Relaxed structures from a DFT study of interstitial B at the Lomer edge dislocation in Si (Fd-3m)

They can include metastable forms and reference structures, such as a clean host or a free molecule. Learned potentials proposed many of the starting structures, and made any amorphous part.

The defect in the dipole's cell (BSi560, charge +3), relaxed in r2SCAN:
561
Lattice="19.118 -19.3038 -1.9265 19.1181 19.3038 1.9234 0 0 15.3992" pbc="T T T"
Si 29.392 -4.644 -0.062
Si 19.21 -17.247 -0.002
Si 21.221 -15.862 -0.003
Si 17.396 -15.84 -0.003
Si 15.893 -11.687 -0.002
Si 19.629 -11.739 -0.003
Si 23.469 -11.727 -0.002
Si 12.127 -11.561 -0.002
Si 25.449 -10.362 -0.003
Si 10.196 -10.293 -0.001
Si 14.051 -10.296 -0.002
Si 17.78 -10.322 -0.003
Si 21.549 -10.343 -0.003
Si 8.274 -6.472 -0.001
Si 12.109 -6.473 -0.002
Si 15.814 -6.31 -0.004
Si 19.514 -6.196 -0.006
Si 23.381 -6.167 -0.004
Si 31.343 -6.088 -0.025
Si 27.354 -6.024 0.015
Si 10.193 -5.233 -0.001
Si 6.494 -5.018 0
Si 13.892 -5.018 -0.003
Si 17.566 -4.809 -0.003
Si 21.375 -4.802 -0.005
Si 33.388 -4.751 -0.013
Si 25.267 -4.73 -0.01
Si 8.999 -1.239 -0.001
Si 11.377 -1.239 -0.001
Si 5.422 -0.758 -0.001
Si 14.951 -0.758 -0.003
Si 1.562 -0.705 -0.002
Si 18.81 -0.701 -0.006
Si 22.664 -0.654 -0.015
Si 35.937 -0.665 -0.009
Si 32.015 -0.536 -0.027
Si 18.868 -18.587 1.926
Si 17.585 -14.487 1.923
Si 21.4 -14.492 1.923
Si 19.533 -13.106 1.922
Si 23.398 -13.129 1.923
Si 15.823 -13 1.922
Si 10.193 -9.014 1.924
Si 14.047 -9.012 1.923
Si 17.778 -8.986 1.922
Si 21.546 -8.953 1.922
Si 25.446 -8.929 1.923
Si 29.32 -8.928 1.923
Si 8.264 -7.744 1.925
Si 12.126 -7.745 1.924
Si 15.891 -7.621 1.923
Si 19.621 -7.56 1.922
Si 23.464 -7.565 1.923
Si 27.38 -7.486 1.923
Si 10.188 -3.991 1.924
Si 6.593 -3.72 1.926
Si 13.783 -3.722 1.923
Si 17.341 -3.459 1.922
Si 21.119 -3.444 1.922
Si 24.932 -3.377 1.922
Si 33.649 -3.38 1.923
Si 29.912 -3.343 1.922
Si 8.507 -2.47 1.924
Si 11.871 -2.47 1.925
B 28.257 -2.417 1.924
Si 5.005 -2.089 1.925
Si 15.371 -2.087 1.924
Si 19.14 -2.04 1.924
Si 22.919 -2.004 1.923
Si 35.673 -2.019 1.922
Si 31.867 -1.882 1.922
Si 26.507 -1.641 1.923
Si 7.941 1.903 1.924
Si 12.435 1.902 1.924
Si 3.947 2.027 1.925
Si 16.429 2.027 1.924
Si 20.282 2.062 1.923
Si 24.067 2.131 1.923
Si 34.533 2.102 1.921
Si 27.614 2.488 1.922
Si 30.994 2.463 1.922
Si 10.188 3.12 1.924
Si 14.33 3.349 1.925
Si 6.047 3.352 1.924
Si 18.274 3.442 1.925
Si 22.091 3.48 1.925
Si 25.692 3.731 1.923
Si 32.917 3.71 1.921
Si 29.314 3.99 1.922
Si 8.257 7.49 1.924
Si 12.131 7.486 1.924
Si 16.04 7.568 1.924
Si 19.875 7.566 1.924
Si 23.611 7.622 1.924
Si 27.38 7.744 1.922
Si 10.196 8.93 1.923
Si 14.063 8.929 1.922
Si 17.956 8.958 1.924
Si 21.724 8.985 1.925
Si 25.459 9.01 1.923
Si 23.689 12.993 1.923
Si 16.146 13.12 1.917
Si 19.996 13.105 1.922
Si 18.138 14.497 1.921
Si 21.94 14.492 1.923
Si 21.222 -15.861 3.848
Si 17.398 -15.839 3.85
Si 15.892 -11.687 3.847
Si 19.628 -11.739 3.847
Si 23.469 -11.727 3.848
Si 12.127 -11.562 3.849
Si 25.449 -10.362 3.848
Si 10.197 -10.293 3.849
Si 14.051 -10.296 3.848
Si 17.78 -10.322 3.847
Si 21.549 -10.343 3.848
Si 12.109 -6.473 3.849
Si 15.814 -6.31 3.848
Si 19.514 -6.196 3.85
Si 23.381 -6.167 3.849
Si 27.354 -6.024 3.83
Si 13.892 -5.018 3.849
Si 17.566 -4.809 3.849
Si 14.951 -0.758 3.85
Si 28.107 1.247 3.837
Si 30.498 1.212 3.835
Si 10.19 4.58 3.85
Si 6.171 4.748 3.849
Si 33.015 5.013 3.845
Si 29.313 5.234 3.847
Si 8.231 6.044 3.849
Si 12.151 6.041 3.849
Si 27.394 6.471 3.848
Si 31.235 6.469 3.847
Si 17.967 10.345 3.85
Si 25.458 10.293 3.848
Si 14.077 10.357 3.849
Si 16.052 11.73 3.849
Si 19.888 11.742 3.85
Si 23.616 11.683 3.85
Si 12.152 11.801 3.849
Si 22.152 15.845 3.849
Si 18.368 15.858 3.849
Si 20.351 17.257 3.848
Si 19.212 -17.247 3.851
Si 8.274 -6.472 3.85
Si 31.343 -6.088 3.871
Si 10.193 -5.232 3.85
Si 6.494 -5.018 3.852
Si 21.375 -4.802 3.85
Si 33.387 -4.751 3.858
Si 25.267 -4.73 3.855
Si 29.392 -4.644 3.907
Si 8.999 -1.238 3.85
Si 11.377 -1.239 3.851
Si 5.422 -0.758 3.851
Si 1.562 -0.705 3.852
Si 18.81 -0.701 3.853
Si 22.664 -0.654 3.86
Si 35.937 -0.665 3.853
Si 32.015 -0.536 3.871
Si 26.523 -0.428 3.945
Si 7.548 0.555 3.85
Si 12.827 0.555 3.85
Si 3.614 0.676 3.85
Si 16.761 0.677 3.852
Si 20.621 0.723 3.852
Si 24.429 0.834 3.885
Si 34.132 0.775 3.853
Si 14.21 4.745 3.85
Si 18.101 4.81 3.851
Si 21.91 4.829 3.853
Si 25.603 5.025 3.851
Si 16.104 6.169 3.85
Si 19.965 6.203 3.851
Si 23.678 6.313 3.851
Si 21.729 10.319 3.85
Si 18.856 -18.59 5.774
Si 17.586 -14.486 5.774
Si 21.401 -14.491 5.773
Si 19.534 -13.105 5.773
Si 23.398 -13.128 5.773
Si 15.822 -13.002 5.771
Si 10.193 -9.014 5.774
Si 14.047 -9.013 5.774
Si 17.776 -8.988 5.773
Si 21.545 -8.953 5.773
Si 25.45 -8.922 5.769
Si 29.315 -8.921 5.771
Si 8.264 -7.745 5.776
Si 12.126 -7.745 5.775
Si 15.891 -7.622 5.774
Si 19.619 -7.563 5.774
Si 23.462 -7.566 5.775
Si 27.379 -7.468 5.769
Si 10.189 -3.989 5.775
Si 6.586 -3.718 5.776
Si 13.792 -3.719 5.774
Si 17.367 -3.454 5.773
Si 21.192 -3.432 5.774
Si 25.137 -3.335 5.777
Si 33.49 -3.346 5.777
Si 29.332 -3.095 5.765
Si 8.504 -2.47 5.775
Si 11.875 -2.47 5.775
Si 4.992 -2.089 5.776
Si 15.387 -2.088 5.774
Si 19.18 -2.044 5.775
Si 23.032 -2.012 5.776
Si 35.588 -2.018 5.775
Si 27.028 -1.889 5.769
Si 31.596 -1.898 5.778
Si 7.941 1.903 5.775
Si 12.435 1.902 5.776
Si 3.947 2.027 5.776
Si 16.43 2.027 5.777
Si 20.284 2.061 5.779
Si 24.058 2.139 5.809
Si 34.536 2.102 5.779
Si 27.622 2.475 5.771
Si 30.996 2.455 5.763
Si 10.188 3.12 5.775
Si 14.331 3.349 5.776
Si 6.047 3.352 5.775
Si 18.275 3.441 5.777
Si 22.086 3.487 5.788
Si 25.7 3.723 5.774
Si 32.917 3.707 5.766
Si 29.317 3.984 5.769
Si 8.257 7.49 5.774
Si 12.131 7.486 5.775
Si 16.04 7.568 5.776
Si 19.876 7.566 5.777
Si 23.611 7.623 5.775
Si 27.381 7.744 5.773
Si 10.196 8.93 5.776
Si 14.063 8.929 5.777
Si 17.956 8.958 5.776
Si 21.725 8.985 5.776
Si 25.459 9.01 5.774
Si 23.69 12.994 5.776
Si 16.146 13.121 5.781
Si 19.996 13.105 5.777
Si 18.138 14.497 5.777
Si 21.94 14.493 5.775
Si 19.208 -17.248 7.698
Si 21.22 -15.862 7.697
Si 17.393 -15.844 7.697
Si 15.89 -11.69 7.698
Si 19.629 -11.738 7.697
Si 23.471 -11.724 7.696
Si 12.127 -11.564 7.698
Si 25.45 -10.357 7.697
Si 10.198 -10.294 7.699
Si 14.05 -10.297 7.698
Si 17.778 -10.325 7.698
Si 21.549 -10.342 7.698
Si 8.272 -6.47 7.7
Si 12.11 -6.472 7.699
Si 15.817 -6.309 7.697
Si 19.52 -6.193 7.697
Si 23.388 -6.162 7.698
Si 27.35 -6.024 7.695
Si 31.284 -6.031 7.697
Si 10.192 -5.232 7.7
Si 6.49 -5.018 7.701
Si 13.894 -5.018 7.699
Si 17.571 -4.81 7.698
Si 21.385 -4.803 7.698
Si 25.281 -4.737 7.698
Si 33.349 -4.743 7.7
Si 29.315 -4.565 7.694
Si 8.999 -1.238 7.7
Si 11.378 -1.239 7.7
Si 5.417 -0.759 7.701
Si 14.96 -0.759 7.699
Si 1.552 -0.706 7.701
Si 18.829 -0.704 7.699
Si 22.705 -0.662 7.701
Si 35.917 -0.666 7.699
Si 26.653 -0.541 7.7
Si 31.973 -0.546 7.701
Si 7.546 0.554 7.7
Si 12.832 0.553 7.7
Si 3.608 0.675 7.7
Si 16.772 0.674 7.7
Si 20.647 0.715 7.7
Si 24.515 0.771 7.702
Si 34.106 0.764 7.697
Si 28.121 1.239 7.694
Si 30.503 1.233 7.696
Si 10.19 4.58 7.7
Si 6.171 4.749 7.699
Si 14.21 4.746 7.701
Si 18.101 4.81 7.702
Si 21.91 4.831 7.71
Si 25.609 5.021 7.699
Si 33.014 5.01 7.693
Si 29.316 5.228 7.696
Si 8.231 6.045 7.7
Si 12.151 6.042 7.701
Si 16.104 6.169 7.702
Si 19.964 6.205 7.705
Si 23.682 6.31 7.7
Si 27.397 6.469 7.697
Si 31.235 6.467 7.696
Si 17.966 10.345 7.703
Si 21.73 10.319 7.702
Si 25.459 10.292 7.699
Si 14.079 10.354 7.708
Si 16.053 11.727 7.706
Si 19.888 11.741 7.702
Si 23.617 11.682 7.701
Si 12.156 11.794 7.722
Si 22.13 15.848 7.7
Si 18.31 15.868 7.701
Si 20.319 17.257 7.699
Si 18.856 -18.59 9.622
Si 17.586 -14.487 9.62
Si 21.402 -14.491 9.621
Si 19.534 -13.106 9.621
Si 23.399 -13.126 9.622
Si 15.822 -13.003 9.624
Si 10.193 -9.014 9.623
Si 14.047 -9.013 9.622
Si 17.778 -8.986 9.621
Si 21.547 -8.951 9.622
Si 25.448 -8.923 9.622
Si 29.312 -8.917 9.622
Si 8.263 -7.744 9.624
Si 12.126 -7.745 9.624
Si 15.892 -7.622 9.622
Si 19.621 -7.561 9.622
Si 23.464 -7.564 9.622
Si 27.376 -7.473 9.622
Si 10.189 -3.989 9.624
Si 6.585 -3.718 9.625
Si 13.793 -3.719 9.623
Si 17.372 -3.454 9.621
Si 21.201 -3.432 9.622
Si 25.154 -3.337 9.622
Si 33.474 -3.343 9.622
Si 29.318 -3.103 9.622
Si 8.503 -2.47 9.624
Si 11.876 -2.471 9.624
Si 4.99 -2.09 9.625
Si 15.391 -2.089 9.623
Si 19.188 -2.046 9.623
Si 23.047 -2.017 9.622
Si 35.578 -2.02 9.622
Si 27.053 -1.894 9.622
Si 31.577 -1.898 9.622
Si 7.94 1.903 9.624
Si 12.438 1.902 9.624
Si 3.945 2.027 9.624
Si 16.436 2.025 9.624
Si 20.296 2.055 9.623
Si 24.096 2.102 9.623
Si 34.528 2.096 9.621
Si 27.624 2.471 9.621
Si 31.001 2.467 9.622
Si 10.188 3.12 9.624
Si 14.334 3.348 9.625
Si 6.046 3.351 9.624
Si 18.284 3.437 9.624
Si 22.111 3.463 9.624
Si 25.705 3.719 9.623
Si 32.921 3.713 9.621
Si 29.315 3.985 9.622
Si 8.257 7.492 9.624
Si 12.128 7.489 9.624
Si 16.04 7.568 9.628
Si 19.872 7.571 9.626
Si 23.614 7.622 9.624
Si 27.383 7.742 9.622
Si 10.192 8.935 9.625
Si 14.062 8.928 9.632
Si 17.954 8.96 9.627
Si 21.726 8.983 9.626
Si 25.462 9.009 9.624
Si 23.685 12.996 9.625
Si 16.122 13.135 9.626
Si 19.984 13.11 9.625
Si 18.12 14.499 9.625
Si 21.932 14.493 9.624
Si 19.212 -17.247 11.545
Si 21.222 -15.861 11.545
Si 17.398 -15.84 11.544
Si 15.892 -11.688 11.547
Si 19.629 -11.739 11.546
Si 23.471 -11.724 11.548
Si 12.126 -11.562 11.547
Si 25.45 -10.358 11.548
Si 10.197 -10.293 11.548
Si 14.051 -10.296 11.547
Si 17.779 -10.323 11.546
Si 21.549 -10.343 11.546
Si 8.272 -6.471 11.549
Si 12.11 -6.472 11.548
Si 15.817 -6.309 11.546
Si 19.52 -6.193 11.546
Si 23.388 -6.162 11.546
Si 27.35 -6.024 11.549
Si 31.284 -6.031 11.547
Si 10.192 -5.232 11.549
Si 6.49 -5.018 11.55
Si 13.894 -5.018 11.548
Si 17.571 -4.81 11.547
Si 21.385 -4.803 11.546
Si 25.281 -4.737 11.545
Si 33.349 -4.743 11.545
Si 8.999 -1.238 11.549
Si 11.378 -1.239 11.549
Si 5.417 -0.759 11.549
Si 14.96 -0.759 11.547
Si 1.552 -0.706 11.549
Si 18.829 -0.704 11.546
Si 22.705 -0.662 11.543
Si 35.917 -0.666 11.544
Si 26.653 -0.541 11.545
Si 31.973 -0.546 11.543
Si 7.546 0.554 11.549
Si 12.832 0.553 11.549
Si 3.608 0.675 11.549
Si 16.772 0.674 11.549
Si 20.646 0.715 11.547
Si 24.516 0.77 11.545
Si 34.106 0.764 11.545
Si 28.121 1.239 11.548
Si 30.503 1.233 11.548
Si 10.19 4.58 11.548
Si 6.171 4.749 11.548
Si 14.21 4.746 11.549
Si 18.103 4.807 11.548
Si 21.911 4.83 11.538
Si 25.609 5.021 11.546
Si 33.014 5.009 11.549
Si 29.316 5.227 11.548
Si 8.23 6.045 11.549
Si 12.149 6.042 11.548
Si 16.107 6.164 11.548
Si 19.965 6.203 11.545
Si 23.683 6.309 11.548
Si 27.398 6.468 11.548
Si 31.236 6.466 11.547
Si 21.726 10.321 11.549
Si 25.457 10.293 11.547
Si 14.062 10.373 11.549
Si 17.959 10.35 11.55
Si 16.042 11.735 11.549
Si 19.883 11.743 11.549
Si 23.614 11.683 11.549
Si 12.133 11.826 11.549
Si 22.127 15.848 11.549
Si 18.302 15.869 11.549
Si 20.314 17.256 11.548
Si 29.315 -4.565 11.55
Si 24.059 2.138 13.437
Si 18.868 -18.587 13.47
Si 17.585 -14.487 13.471
Si 21.4 -14.492 13.471
Si 19.533 -13.106 13.471
Si 23.398 -13.128 13.471
Si 15.823 -13 13.472
Si 10.193 -9.014 13.473
Si 14.047 -9.013 13.472
Si 17.777 -8.987 13.47
Si 21.545 -8.953 13.471
Si 25.45 -8.923 13.475
Si 29.316 -8.922 13.473
Si 8.264 -7.745 13.474
Si 12.126 -7.745 13.473
Si 15.891 -7.622 13.471
Si 19.62 -7.562 13.47
Si 23.463 -7.566 13.469
Si 27.38 -7.468 13.476
Si 10.189 -3.989 13.474
Si 6.586 -3.718 13.474
Si 13.792 -3.719 13.472
Si 17.367 -3.454 13.47
Si 21.192 -3.432 13.469
Si 25.137 -3.335 13.466
Si 33.49 -3.346 13.467
Si 29.332 -3.095 13.479
Si 8.504 -2.471 13.473
Si 11.875 -2.47 13.474
Si 4.992 -2.09 13.474
Si 15.387 -2.088 13.473
Si 19.181 -2.044 13.472
Si 23.032 -2.012 13.469
Si 35.588 -2.018 13.468
Si 27.029 -1.889 13.476
Si 31.596 -1.899 13.466
Si 7.941 1.903 13.473
Si 12.435 1.902 13.473
Si 3.947 2.027 13.473
Si 16.43 2.027 13.471
Si 20.285 2.06 13.468
Si 34.536 2.102 13.464
Si 27.622 2.475 13.472
Si 30.996 2.454 13.481
Si 10.187 3.12 13.473
Si 14.33 3.349 13.473
Si 6.047 3.352 13.473
Si 18.276 3.44 13.473
Si 22.086 3.486 13.462
Si 25.701 3.722 13.472
Si 32.917 3.707 13.475
Si 29.317 3.984 13.475
Si 8.257 7.492 13.473
Si 12.129 7.489 13.473
Si 16.04 7.567 13.47
Si 19.876 7.565 13.471
Si 23.611 7.622 13.471
Si 27.381 7.743 13.471
Si 10.192 8.934 13.472
Si 14.063 8.928 13.465
Si 17.956 8.956 13.471
Si 21.725 8.984 13.472
Si 25.459 9.009 13.472
Si 23.685 12.995 13.473
Si 16.122 13.135 13.473
Si 19.985 13.11 13.473
Si 18.12 14.498 13.473
Si 21.932 14.492 13.473
Si 26.524 -0.428 15.3
Si 7.548 0.555 15.398
Si 12.827 0.555 15.398
Si 3.614 0.676 15.398
Si 16.761 0.677 15.398
Si 20.621 0.723 15.396
Si 24.429 0.834 15.362
Si 34.132 0.775 15.389
Si 28.107 1.247 15.406
Si 30.498 1.212 15.409
Si 10.19 4.58 15.398
Si 6.171 4.748 15.398
Si 14.21 4.745 15.398
Si 18.1 4.81 15.397
Si 21.91 4.828 15.395
Si 25.603 5.025 15.394
Si 33.015 5.013 15.396
Si 29.313 5.234 15.396
Si 8.231 6.045 15.398
Si 12.15 6.042 15.397
Si 16.104 6.169 15.397
Si 19.965 6.203 15.398
Si 23.678 6.313 15.397
Si 27.394 6.471 15.397
Si 31.235 6.469 15.396
Si 17.967 10.343 15.395
Si 21.73 10.318 15.397
Si 25.458 10.292 15.397
Si 14.079 10.353 15.389
Si 16.053 11.726 15.391
Si 19.888 11.74 15.396
Si 23.616 11.682 15.398
Si 12.156 11.794 15.375
Si 22.13 15.848 15.398
Si 18.31 15.868 15.397
Si 20.319 17.257 15.397
